Relaxed structures: Fm-3m LiH(100) on I4/mmm Ca4P2O(001)

5 cells of LiH(100) on 2 of Ca4P2O(001), with [031] along [1-10]; the film is strained by +0.5% and +0.5% in the plane and +0.0% along its normal. The learned potential PET-MAD placed the film on the substrate, for up to three pairs of terminations. DFT then relaxed up to 6 Å on each side of the interface, with the rest of the substrate held and the rest of the film rigid, and the same atoms of each slab alone.

The interface (24 Ca, 45 H, 45 Li, 6 O and 12 P atoms), relaxed in r2SCAN+rVV10:
132
Lattice="4.4829 4.4829 0 -4.4829 4.4829 0 0 0 51.84" pbc="T T F"
Ca 0.003 0.005 6.652
Ca 0.003 4.488 6.652
P 2.236 2.239 7.101
P 2.236 6.722 7.101
O -0.001 4.481 9.122
O 4.482 4.481 9.122
Ca -0.003 2.241 9.165
Ca -2.244 4.482 9.163
Ca 2.239 4.482 9.163
Ca -0.003 6.724 9.165
P -2.241 2.241 11.222
P 2.241 2.241 11.222
Ca 0 0 11.781
Ca 0 4.483 11.781
Ca -2.241 2.241 14.085
Ca 2.241 2.241 14.085
P 0 0 14.644
P 0 4.483 14.644
O -2.241 2.241 16.685
Ca 0 2.241 16.685
O 2.241 2.241 16.685
Ca -2.241 4.483 16.685
Ca 2.241 4.483 16.685
Ca 0 6.724 16.685
P 0 0 18.726
P 0 4.483 18.726
Ca -2.241 2.241 19.286
Ca 2.241 2.241 19.286
Ca 0 0 21.589
Ca 0 4.483 21.589
P -2.241 2.241 22.148
P 2.241 2.241 22.148
O 0.001 0.002 24.209
Ca -0.001 2.24 24.162
Ca -2.24 4.483 24.158
O 0.002 4.477 24.209
Ca 2.243 4.479 24.206
Ca 0.003 6.723 24.199
P -2.243 2.261 26.22
P -2.235 6.698 26.23
Ca 0.048 0.051 26.694
Ca -0.043 4.427 26.692
Li -2.591 2.842 28.787
Li -1.86 6.049 28.81
H -0.712 4.032 28.958
H -3.724 4.864 28.958
H 0.021 6.677 29.256
Li 0.025 2.208 29.36
H 1.793 3.155 29.493
H 2.741 5.725 29.469
Li 3.545 3.973 29.555
Li 0.988 4.903 29.555
H 0.023 2.2 31.315
Li -0.923 4.023 31.345
Li -3.511 4.858 31.344
Li 0.026 6.681 31.311
Li 1.809 3.034 31.37
H -2.651 3.117 31.355
H 3.65 3.986 31.378
H 0.884 4.897 31.379
H -1.783 5.764 31.354
Li 2.723 5.848 31.364
Li 0.025 2.198 33.343
Li -2.67 3.096 33.337
H 1.815 3.094 33.34
H -0.87 3.988 33.337
Li 3.618 3.99 33.336
H -3.563 4.892 33.337
Li 0.917 4.89 33.336
Li -1.763 5.783 33.337
H 2.718 5.785 33.339
H 0.025 6.681 33.342
H 0.025 2.198 35.335
H -2.664 3.095 35.335
Li 1.818 3.095 35.335
Li -0.871 3.991 35.335
H 3.612 3.991 35.335
Li -3.561 4.888 35.335
H 0.922 4.888 35.335
H -1.768 5.785 35.335
Li 2.715 5.785 35.335
Li 0.025 6.681 35.335
Li 0.025 2.198 37.33
Li -2.664 3.095 37.33
H 1.818 3.095 37.33
H -0.871 3.991 37.33
Li 3.612 3.991 37.33
H -3.561 4.888 37.33
Li 0.922 4.888 37.33
Li -1.768 5.785 37.33
H 2.715 5.785 37.33
H 0.025 6.681 37.33
H 0.025 2.198 39.324
H -2.664 3.095 39.324
Li 1.818 3.095 39.324
Li -0.871 3.991 39.324
H 3.612 3.991 39.324
Li -3.561 4.888 39.324
H 0.922 4.888 39.324
H -1.768 5.785 39.324
Li 2.715 5.785 39.324
Li 0.025 6.681 39.324
Li 0.025 2.198 41.319
Li -2.664 3.095 41.319
H 1.818 3.095 41.319
H -0.871 3.991 41.319
Li 3.612 3.991 41.319
H -3.561 4.888 41.319
Li 0.922 4.888 41.319
Li -1.768 5.785 41.319
H 2.715 5.785 41.319
H 0.025 6.681 41.319
H 0.027 2.201 43.295
H -2.663 3.097 43.295
Li 1.818 3.097 43.298
Li -0.872 3.993 43.298
H 3.613 3.994 43.295
Li -3.562 4.89 43.298
H 0.923 4.89 43.295
H -1.767 5.787 43.295
Li 2.714 5.786 43.298
Li 0.025 6.683 43.298
Li 0.025 2.199 45.216
Li -2.664 3.096 45.216
Li 3.612 3.992 45.216
Li 0.922 4.889 45.216
Li -1.768 5.785 45.216
H 1.82 3.099 45.279
H -0.869 3.995 45.279
H -3.559 4.892 45.279
H 2.717 5.788 45.279
H 0.027 6.685 45.279

The strained slab of Fm-3m LiH(100) alone (45 H and 45 Li atoms), relaxed in r2SCAN+rVV10:
90
Lattice="4.4829 4.4829 0 -4.4829 4.4829 0 0 0 30.24" pbc="T T F"
Li 0.028 2.194 7.21
Li -2.662 3.09 7.209
H 1.822 3.091 7.16
H -0.868 3.988 7.159
Li 3.614 3.987 7.21
H -3.558 4.885 7.16
Li 0.926 4.883 7.211
Li -1.764 5.78 7.209
H 2.718 5.78 7.16
H 0.028 6.677 7.158
Li 1.821 3.09 9.149
Li -0.869 3.987 9.149
Li -3.558 4.883 9.149
Li 2.718 5.78 9.149
Li 0.028 6.677 9.148
H 0.029 2.193 9.154
H -2.661 3.091 9.154
H 3.615 3.987 9.154
H 0.926 4.883 9.154
H -1.765 5.78 9.153
Li 0.028 2.192 11.135
Li -2.662 3.089 11.135
H 1.822 3.09 11.136
H -0.867 3.986 11.136
Li 3.615 3.985 11.135
H -3.558 4.883 11.136
Li 0.925 4.883 11.134
Li -1.765 5.779 11.135
H 2.719 5.779 11.136
H 0.029 6.676 11.136
H 0.029 2.192 13.114
H -2.661 3.088 13.114
Li 1.822 3.088 13.114
Li -0.868 3.985 13.114
H 3.615 3.985 13.114
Li -3.558 4.881 13.114
H 0.925 4.881 13.114
H -1.765 5.778 13.114
Li 2.718 5.778 13.114
Li 0.029 6.675 13.114
Li 0.029 2.192 15.109
Li -2.661 3.088 15.109
H 1.822 3.088 15.109
H -0.868 3.985 15.109
Li 3.615 3.985 15.109
H -3.558 4.881 15.109
Li 0.925 4.881 15.109
Li -1.765 5.778 15.109
H 2.718 5.778 15.109
H 0.029 6.675 15.109
H 0.029 2.192 17.104
H -2.661 3.088 17.104
Li 1.822 3.088 17.104
Li -0.868 3.985 17.104
H 3.615 3.985 17.104
Li -3.558 4.881 17.104
H 0.925 4.881 17.104
H -1.765 5.778 17.104
Li 2.718 5.778 17.104
Li 0.029 6.675 17.104
Li 0.029 2.192 19.099
Li -2.661 3.088 19.099
H 1.822 3.088 19.099
H -0.868 3.985 19.099
Li 3.615 3.985 19.099
H -3.558 4.881 19.099
Li 0.925 4.881 19.099
Li -1.765 5.778 19.099
H 2.718 5.778 19.099
H 0.029 6.675 19.099
H 0.03 2.194 21.074
H -2.66 3.09 21.074
Li 1.821 3.09 21.078
Li -0.869 3.986 21.078
H 3.616 3.987 21.074
Li -3.558 4.883 21.078
H 0.926 4.884 21.074
H -1.763 5.78 21.074
Li 2.718 5.78 21.078
Li 0.028 6.676 21.078
Li 0.028 2.192 22.995
Li -2.661 3.089 22.995
Li 3.615 3.985 22.995
Li 0.925 4.882 22.995
Li -1.765 5.779 22.995
H 1.824 3.092 23.059
H -0.866 3.989 23.059
H -3.556 4.885 23.059
H 2.72 5.782 23.059
H 0.031 6.678 23.059
